Relaxed structures: Pbcn FeAl3Si2(001) on Fm-3m Al(100)

2 cells of FeAl3Si2(001) on 9 of Al(100), with [1-10] along [011]; the film is strained by −0.8% and −0.8% in the plane and +0.4% along its normal. The learned potential PET-MAD placed the film on the substrate, for up to three pairs of terminations. DFT then relaxed up to 6 Å on each side of the interface, with the rest of the substrate held and the rest of the film rigid, and the same atoms of each slab alone.

The interface (90 Al, 12 Fe and 24 Si atoms), relaxed in r2SCAN+rVV10:
126
Lattice="8.4381 0 0 0 8.4381 0 0 0 40.32" pbc="T T F"
Al 1.404 1.403 7.401
Al 4.217 1.403 7.401
Al 7.029 1.403 7.401
Al 1.404 4.216 7.401
Al 4.217 4.216 7.401
Al 7.029 4.216 7.401
Al 1.404 7.028 7.401
Al 4.217 7.028 7.401
Al 7.029 7.028 7.401
Al 2.81 2.811 9.43
Al 5.623 2.811 9.43
Al 8.435 2.811 9.43
Al 2.81 5.624 9.43
Al 5.623 5.624 9.43
Al 8.435 5.624 9.43
Al 2.81 8.436 9.43
Al 5.623 8.436 9.43
Al 8.435 8.436 9.43
Al 1.406 1.406 11.444
Al 4.219 1.406 11.444
Al 7.031 1.406 11.444
Al 1.406 4.219 11.444
Al 4.219 4.219 11.444
Al 7.031 4.219 11.444
Al 1.406 7.032 11.444
Al 4.219 7.032 11.444
Al 7.031 7.032 11.444
Al 2.815 2.827 13.376
Al 5.657 2.788 13.423
Al 8.407 2.84 13.384
Al 2.788 5.657 13.435
Al 5.658 5.652 13.431
Al 2.818 8.401 13.424
Al 5.63 8.417 13.441
Al 8.411 8.4 13.445
Al 0 5.635 13.495
Al 1.362 1.429 15.156
Al 4.254 4.25 15.202
Al 4.189 1.42 15.301
Al 1.418 4.209 15.362
Al 6.952 1.332 15.454
Al 7.026 4.152 15.477
Al 7.064 6.98 15.511
Al 4.243 7.085 15.503
Al 1.437 7.077 15.622
Al 0.123 2.582 17.19
Al 3.001 5.392 17.267
Al 2.508 0.841 17.367
Al 4.284 2.956 17.42
Al 5.755 5.635 17.522
Al 0.137 5.36 17.609
Al 5.355 0.218 17.665
Al 8.111 8.286 17.703
Al 6.4 2.933 18.741
Al 2.128 3.262 18.79
Al 1.904 7.166 18.811
Al 4.353 6.359 19.944
Al 7.125 5.221 20.023
Al 3.025 0.858 20.071
Al 0.067 2.042 20.091
Si 5.598 0.771 20.288
Si 4.292 3.798 20.352
Si 1.262 5.091 20.436
Si 8.396 7.943 20.362
Fe 6.353 2.95 21.144
Fe 2.144 2.991 21.159
Fe 2.11 7.168 21.17
Fe 6.367 7.205 21.235
Si 8.418 3.694 22.05
Si 4.219 7.888 22.042
Si 1.406 0.876 22.063
Si 5.641 5.116 22.087
Al 4.218 2.036 22.21
Al 3.091 5.144 22.224
Al 7.254 0.91 22.257
Al 8.395 6.274 22.302
Al 2.087 3.044 23.506
Al 6.278 3.047 23.512
Al 2.091 7.257 23.517
Al 6.281 7.27 23.533
Al 1.089 0.959 24.782
Al 8.385 4.023 24.781
Al 5.308 5.178 24.782
Al 4.166 8.242 24.781
Si 6.966 0.968 24.972
Si 4.152 2.366 24.969
Si 2.747 5.186 24.972
Si 8.371 6.585 24.969
Fe 2.017 3.103 25.861
Fe 6.239 3.103 25.862
Fe 2.019 7.322 25.862
Fe 6.236 7.322 25.861
Si 2.748 0.967 26.758
Si 8.372 2.366 26.755
Si 6.967 5.186 26.758
Si 4.153 6.585 26.755
Al 5.303 0.959 26.94
Al 4.168 4.028 26.945
Al 1.084 5.178 26.94
Al 8.387 8.247 26.945
Al 2.079 3.043 28.223
Al 6.305 3.052 28.198
Al 2.086 7.271 28.198
Al 6.298 7.262 28.223
Al 3.069 0.898 29.509
Al 8.417 2.025 29.474
Al 7.288 5.117 29.509
Al 4.197 6.244 29.474
Si 5.646 0.897 29.682
Si 4.247 3.691 29.7
Si 1.427 5.116 29.682
Si 0.028 7.91 29.7
Fe 6.386 2.963 30.493
Fe 2.167 7.182 30.493
Fe 2.15 2.954 30.557
Fe 6.369 7.173 30.557
Si 1.373 0.911 31.422
Si 0.102 3.726 31.373
Si 5.592 5.13 31.422
Si 4.321 7.945 31.373
Al 7.218 0.808 31.681
Al 4.227 2.104 31.689
Al 2.998 5.027 31.681
Al 0.008 6.324 31.689
Al 6.504 3.234 32.919
Al 2.285 7.453 32.919

The strained slab of Pbcn FeAl3Si2(001) alone (36 Al, 12 Fe and 24 Si atoms), relaxed in r2SCAN+rVV10:
72
Lattice="8.4381 0 0 0 8.4381 0 0 0 28" pbc="T T F"
Al 6.032 2.811 6.931
Al 1.812 7.03 6.931
Al 2.968 0.917 8.217
Al 0.066 2.133 8.205
Al 7.187 5.136 8.217
Al 4.285 6.352 8.205
Si 5.52 0.78 8.482
Si 4.177 3.792 8.463
Si 1.301 5 8.482
Si 8.396 8.011 8.463
Fe 2.126 2.98 9.307
Fe 6.342 2.973 9.342
Fe 2.123 7.193 9.342
Fe 6.345 7.199 9.307
Si 1.378 0.879 10.179
Si 8.408 3.699 10.191
Si 5.597 5.097 10.179
Si 4.189 7.918 10.191
Al 7.232 0.918 10.375
Al 4.191 2.083 10.362
Al 3.013 5.137 10.375
Al 8.41 6.302 10.362
Al 2.047 3.04 11.643
Al 6.266 7.259 11.643
Al 6.244 3.044 11.656
Al 2.025 7.263 11.656
Al 1.05 0.971 12.916
Al 8.347 4.034 12.915
Al 5.269 5.19 12.916
Al 4.128 8.253 12.915
Si 6.928 0.979 13.106
Si 4.113 2.378 13.104
Si 2.709 5.198 13.106
Si 8.332 6.597 13.104
Fe 1.978 3.115 13.995
Fe 6.2 3.115 13.997
Fe 1.981 7.334 13.997
Fe 6.197 7.334 13.995
Si 2.71 0.978 14.892
Si 8.334 2.378 14.89
Si 6.929 5.197 14.892
Si 4.115 6.597 14.89
Al 5.265 0.971 15.075
Al 4.13 4.039 15.079
Al 1.046 5.19 15.075
Al 8.349 8.258 15.079
Al 6.266 3.064 16.332
Al 2.047 7.283 16.332
Al 2.041 3.054 16.358
Al 6.26 7.274 16.358
Al 3.03 0.91 17.644
Al 8.378 2.036 17.608
Al 7.249 5.129 17.644
Al 4.159 6.255 17.608
Si 5.608 0.908 17.816
Si 4.208 3.702 17.835
Si 1.389 5.127 17.816
Si 8.427 7.921 17.835
Fe 6.348 2.975 18.628
Fe 2.129 7.194 18.628
Fe 2.111 2.965 18.692
Fe 6.33 7.184 18.692
Si 0.064 3.737 19.508
Si 4.283 7.956 19.508
Si 1.335 0.923 19.556
Si 5.554 5.142 19.556
Al 7.179 0.82 19.816
Al 4.188 2.116 19.823
Al 2.96 5.039 19.816
Al 8.407 6.335 19.823
Al 6.465 3.246 21.053
Al 2.246 7.465 21.053

The interface (90 Al, 12 Fe and 24 Si atoms), relaxed in r2SCAN+rVV10:
126
Lattice="8.4381 0 0 0 8.4381 0 0 0 38.4" pbc="T T F"
Al 1.404 1.403 6.84
Al 4.217 1.403 6.84
Al 7.029 1.403 6.84
Al 1.404 4.216 6.84
Al 4.217 4.216 6.84
Al 7.029 4.216 6.84
Al 1.404 7.028 6.84
Al 4.217 7.028 6.84
Al 7.029 7.028 6.84
Al 2.81 2.811 8.869
Al 5.623 2.811 8.869
Al 8.435 2.811 8.869
Al 2.81 5.624 8.869
Al 5.623 5.624 8.869
Al 8.435 5.624 8.869
Al 2.81 8.436 8.869
Al 5.623 8.436 8.869
Al 8.435 8.436 8.869
Al 1.406 1.406 10.883
Al 4.219 1.406 10.883
Al 7.031 1.406 10.883
Al 1.406 4.219 10.883
Al 4.219 4.219 10.883
Al 7.031 4.219 10.883
Al 1.406 7.032 10.883
Al 4.219 7.032 10.883
Al 7.031 7.032 10.883
Al 0.029 0.03 12.885
Al 2.81 0.028 12.904
Al 5.606 0.024 12.884
Al 0.028 2.788 12.899
Al 2.808 2.795 12.917
Al 5.603 2.79 12.894
Al 0.022 5.621 12.884
Al 2.808 5.618 12.897
Al 5.606 5.614 12.893
Al 7.055 4.147 14.747
Al 7.046 7.108 14.71
Al 4.168 4.163 14.845
Al 1.441 7.062 14.838
Al 4.158 7.054 14.818
Al 1.411 1.407 14.927
Al 4.206 1.397 14.919
Al 7.024 1.422 14.887
Al 1.444 4.188 14.867
Al 5.667 5.606 16.394
Al 8.387 5.692 16.493
Al 5.656 8.312 16.75
Al 8.364 0.002 16.85
Al 5.637 2.881 16.91
Al 8.405 2.914 16.872
Al 2.83 2.794 16.963
Al 2.851 5.572 16.957
Al 2.771 8.329 16.965
Al 4.614 1.148 18.72
Al 1.177 1.401 18.724
Al 0.729 5.043 18.754
Al 5.147 5.728 18.779
Al 7.21 0.293 19.83
Al 5.971 3.241 19.899
Al 1.774 7.444 19.915
Al 3.045 4.5 19.957
Si 0.016 3.188 20.344
Si 7.264 6.239 20.327
Si 4.25 7.499 20.402
Si 3.006 2.04 20.457
Fe 5.092 1.138 21.095
Fe 0.915 1.16 21.096
Fe 0.884 5.351 21.09
Fe 5.137 5.384 21.099
Si 7.171 1.819 21.986
Si 4.452 3.311 22.02
Si 2.965 6.056 22.009
Si 0.198 7.527 21.98
Al 2.911 0.206 22.247
Al 1.795 3.359 22.241
Al 7.155 4.439 22.191
Al 6.066 7.56 22.203
Al 5.014 1.232 23.466
Al 0.796 1.256 23.462
Al 0.775 5.478 23.461
Al 5.043 5.481 23.465
Al 7.116 2.218 24.729
Al 4.038 3.374 24.73
Al 2.897 6.437 24.729
Al 8.258 7.593 24.73
Si 2.882 0.562 24.918
Si 1.478 3.382 24.92
Si 7.101 4.781 24.918
Si 5.697 7.601 24.92
Fe 0.748 1.299 25.809
Fe 4.969 1.299 25.811
Fe 0.75 5.518 25.811
Fe 4.967 5.518 25.809
Si 7.103 0.562 26.704
Si 5.698 3.381 26.706
Si 2.884 4.781 26.704
Si 1.479 7.6 26.706
Al 2.899 2.223 26.893
Al 8.253 3.374 26.889
Al 7.118 6.442 26.893
Al 4.034 7.593 26.889
Al 0.803 1.249 28.155
Al 5.022 1.241 28.157
Al 0.803 5.46 28.157
Al 5.022 5.468 28.155
Al 7.149 0.239 29.404
Al 6.028 3.339 29.402
Al 2.93 4.458 29.404
Al 1.809 7.558 29.402
Si 2.951 1.9 29.598
Si 0.149 3.313 29.6
Si 7.17 6.119 29.598
Si 4.368 7.532 29.6
Fe 0.865 1.145 30.487
Fe 5.127 1.186 30.489
Fe 0.908 5.405 30.489
Fe 5.084 5.364 30.487
Si 7.218 1.95 31.275
Si 4.317 3.267 31.274
Si 2.999 6.169 31.275
Si 0.098 7.486 31.274
Al 3.006 0.298 31.541
Al 1.748 3.262 31.544
Al 7.225 4.517 31.541
Al 5.967 7.481 31.544

The strained slab of Pbcn FeAl3Si2(001) alone (36 Al, 12 Fe and 24 Si atoms), relaxed in r2SCAN+rVV10:
72
Lattice="8.4381 0 0 0 8.4381 0 0 0 25.92" pbc="T T F"
Al 4.79 0.87 6.519
Al 1.185 1.506 6.516
Al 0.569 5.085 6.519
Al 5.406 5.724 6.516
Al 7.26 0.312 7.798
Al 5.96 3.233 7.798
Al 3.041 4.531 7.798
Al 1.742 7.451 7.798
Si 3.064 1.999 8.134
Si 0.053 3.213 8.139
Si 7.284 6.218 8.134
Si 4.273 7.433 8.136
Fe 5.092 1.141 8.993
Fe 0.913 1.179 8.987
Fe 0.873 5.359 8.993
Fe 5.132 5.4 8.987
Si 7.174 1.868 9.836
Si 4.403 3.317 9.836
Si 2.955 6.088 9.836
Si 0.184 7.535 9.836
Al 2.942 0.242 10.03
Al 1.813 3.33 10.033
Al 7.16 4.461 10.031
Al 6.031 7.55 10.032
Al 5.011 1.23 11.319
Al 0.824 1.258 11.316
Al 0.792 5.449 11.319
Al 5.043 5.477 11.316
Al 7.11 2.228 12.587
Al 4.033 3.384 12.588
Al 2.891 6.447 12.587
Al 8.252 7.603 12.588
Si 2.877 0.572 12.776
Si 1.472 3.392 12.778
Si 7.096 4.791 12.776
Si 5.691 7.611 12.778
Fe 0.742 1.309 13.668
Fe 4.963 1.309 13.669
Fe 0.745 5.528 13.669
Fe 4.961 5.528 13.668
Si 7.097 0.572 14.562
Si 5.693 3.391 14.564
Si 2.878 4.791 14.562
Si 1.473 7.611 14.564
Al 8.248 3.384 14.747
Al 4.029 7.603 14.747
Al 2.893 2.233 14.751
Al 7.112 6.452 14.751
Al 0.797 1.259 16.013
Al 5.017 1.251 16.015
Al 0.798 5.47 16.015
Al 5.016 5.478 16.013
Al 7.144 0.249 17.262
Al 6.023 3.349 17.26
Al 2.925 4.468 17.262
Al 1.804 7.568 17.26
Si 2.946 1.91 17.457
Si 0.143 3.324 17.458
Si 7.165 6.129 17.457
Si 4.362 7.543 17.458
Fe 0.86 1.155 18.345
Fe 5.121 1.196 18.348
Fe 0.902 5.415 18.348
Fe 5.079 5.374 18.345
Si 7.212 1.96 19.133
Si 4.311 3.277 19.132
Si 2.993 6.179 19.133
Si 0.092 7.496 19.132
Al 3 0.308 19.399
Al 1.743 3.272 19.402
Al 7.219 4.527 19.399
Al 5.962 7.491 19.402

The interface (90 Al, 12 Fe and 24 Si atoms), relaxed in r2SCAN+rVV10:
126
Lattice="8.4381 0 0 0 8.4381 0 0 0 38.4" pbc="T T F"
Al 1.404 1.403 6.68
Al 4.217 1.403 6.68
Al 7.029 1.403 6.68
Al 1.404 4.216 6.68
Al 4.217 4.216 6.68
Al 7.029 4.216 6.68
Al 1.404 7.028 6.68
Al 4.217 7.028 6.68
Al 7.029 7.028 6.68
Al 2.81 2.811 8.71
Al 5.623 2.811 8.71
Al 8.435 2.811 8.71
Al 2.81 5.624 8.71
Al 5.623 5.624 8.71
Al 8.435 5.624 8.71
Al 2.81 8.436 8.71
Al 5.623 8.436 8.71
Al 8.435 8.436 8.71
Al 1.406 1.406 10.724
Al 4.219 1.406 10.724
Al 7.031 1.406 10.724
Al 1.406 4.219 10.724
Al 4.219 4.219 10.724
Al 7.031 4.219 10.724
Al 1.406 7.032 10.724
Al 4.219 7.032 10.724
Al 7.031 7.032 10.724
Al 2.8 0.015 12.737
Al 5.641 0.009 12.743
Al 2.807 2.812 12.708
Al 5.641 2.811 12.74
Al 8.429 2.804 12.744
Al 2.809 5.619 12.714
Al 5.641 5.607 12.718
Al 8.427 5.606 12.72
Al 8.423 0.006 12.752
Al 4.231 1.427 14.645
Al 1.391 4.24 14.632
Al 4.253 4.226 14.645
Al 4.192 6.997 14.637
Al 7.038 6.978 14.643
Al 1.348 1.42 14.697
Al 1.417 7.032 14.692
Al 7.029 1.461 14.781
Al 7.042 4.145 14.769
Al 2.807 2.899 16.39
Al 5.58 8.35 16.433
Al 2.786 0.072 16.599
Al 0.06 5.548 16.596
Al 5.636 5.524 16.607
Al 8.368 8.352 16.633
Al 2.893 5.739 16.666
Al 0.215 2.674 17.208
Al 5.439 2.72 17.181
Al 2.885 1.853 18.767
Al 1.558 4.806 18.768
Al 7.103 6.206 18.8
Al 5.859 0.575 18.868
Si 4.334 4.875 18.859
Si 2.885 7.5 18.919
Si 0.08 0.586 19.04
Si 7.099 3.531 19.039
Fe 0.749 2.708 19.845
Fe 5.005 2.747 19.812
Fe 4.971 6.936 19.911
Fe 0.785 6.953 19.922
Si 4.202 0.633 20.71
Si 2.862 3.504 20.663
Si 8.429 4.879 20.726
Si 7.071 7.71 20.779
Al 1.718 0.642 20.925
Al 7.066 1.821 20.919
Al 5.868 4.888 20.915
Al 2.846 5.997 20.936
Al 0.71 2.796 22.189
Al 4.907 2.785 22.176
Al 0.715 7.025 22.217
Al 4.907 7.021 22.211
Al 3.925 0.738 23.483
Al 2.767 3.791 23.477
Al 8.133 4.947 23.48
Al 6.983 8.007 23.488
Si 1.356 0.735 23.673
Si 6.979 2.133 23.67
Si 5.575 4.954 23.673
Si 2.76 6.352 23.67
Fe 0.628 2.87 24.563
Fe 4.845 2.87 24.562
Fe 0.626 7.089 24.562
Fe 4.847 7.089 24.563
Si 5.576 0.734 25.458
Si 2.762 2.133 25.456
Si 1.357 4.953 25.458
Si 6.981 6.352 25.456
Al 8.131 0.726 25.641
Al 6.996 3.795 25.646
Al 3.912 4.945 25.641
Al 2.777 8.014 25.646
Al 0.695 2.825 26.91
Al 4.887 2.805 26.907
Al 0.668 7.024 26.907
Al 4.914 7.044 26.91
Al 5.938 0.695 28.172
Al 2.804 1.781 28.174
Al 1.719 4.914 28.172
Al 7.023 6 28.174
Si 0.079 0.664 28.385
Si 7.051 3.42 28.383
Si 4.298 4.883 28.385
Si 2.832 7.639 28.383
Fe 0.796 2.741 29.246
Fe 4.98 2.704 29.242
Fe 0.761 6.923 29.242
Fe 5.015 6.96 29.246
Si 4.184 0.582 30.039
Si 2.917 3.529 30.04
Si 8.402 4.801 30.039
Si 7.136 7.748 30.04
Al 1.613 0.59 30.436
Al 7.129 1.884 30.434
Al 5.832 4.809 30.436
Al 2.91 6.103 30.434
Al 4.629 2.467 31.705
Al 1.034 3.105 31.711
Al 0.41 6.686 31.705
Al 5.253 7.324 31.711

The strained slab of Pbcn FeAl3Si2(001) alone (36 Al, 12 Fe and 24 Si atoms), relaxed in r2SCAN+rVV10:
72
Lattice="8.4381 0 0 0 8.4381 0 0 0 25.92" pbc="T T F"
Al 5.796 0.605 6.512
Al 2.886 1.915 6.512
Al 1.577 4.824 6.512
Al 7.107 6.134 6.512
Si 8.394 0.602 6.808
Si 7.107 3.537 6.808
Si 4.175 4.822 6.808
Si 2.89 7.756 6.808
Fe 0.733 2.714 7.583
Fe 4.996 2.758 7.583
Fe 4.954 6.933 7.583
Fe 0.779 6.977 7.583
Si 4.247 0.665 8.471
Si 2.826 3.464 8.471
Si 0.028 4.884 8.471
Si 7.046 7.683 8.471
Al 1.672 0.683 8.645
Al 7.028 1.82 8.644
Al 5.891 4.902 8.645
Al 2.81 6.039 8.644
Al 0.674 2.803 9.909
Al 4.907 2.816 9.908
Al 0.689 7.035 9.908
Al 4.894 7.022 9.908
Al 3.941 0.726 11.169
Al 2.764 3.767 11.169
Al 8.16 4.945 11.169
Al 6.984 7.986 11.169
Si 1.363 0.723 11.362
Si 6.986 2.122 11.359
Si 5.582 4.942 11.362
Si 2.767 6.341 11.359
Fe 0.635 2.859 12.252
Fe 4.851 2.859 12.251
Fe 0.632 7.078 12.251
Fe 4.854 7.078 12.252
Si 5.583 0.723 13.148
Si 2.769 2.122 13.145
Si 1.364 4.942 13.148
Si 6.988 6.341 13.145
Al 8.138 0.715 13.33
Al 7.003 3.784 13.335
Al 3.919 4.934 13.33
Al 2.784 8.003 13.335
Al 0.702 2.814 14.599
Al 4.894 2.794 14.596
Al 0.675 7.013 14.596
Al 4.921 7.033 14.599
Al 5.944 0.684 15.861
Al 2.81 1.77 15.863
Al 1.726 4.903 15.861
Al 7.029 5.989 15.863
Si 0.086 0.653 16.074
Si 7.057 3.409 16.072
Si 4.305 4.872 16.074
Si 2.838 7.628 16.072
Fe 0.803 2.73 16.936
Fe 4.987 2.693 16.931
Fe 0.768 6.912 16.931
Fe 5.022 6.949 16.936
Si 4.19 0.571 17.729
Si 2.924 3.518 17.729
Si 8.409 4.79 17.729
Si 7.143 7.737 17.729
Al 1.62 0.579 18.125
Al 7.136 1.873 18.123
Al 5.839 4.798 18.125
Al 2.917 6.091 18.123
Al 4.636 2.456 19.395
Al 1.041 3.094 19.4
Al 0.417 6.675 19.395
Al 5.26 7.313 19.4
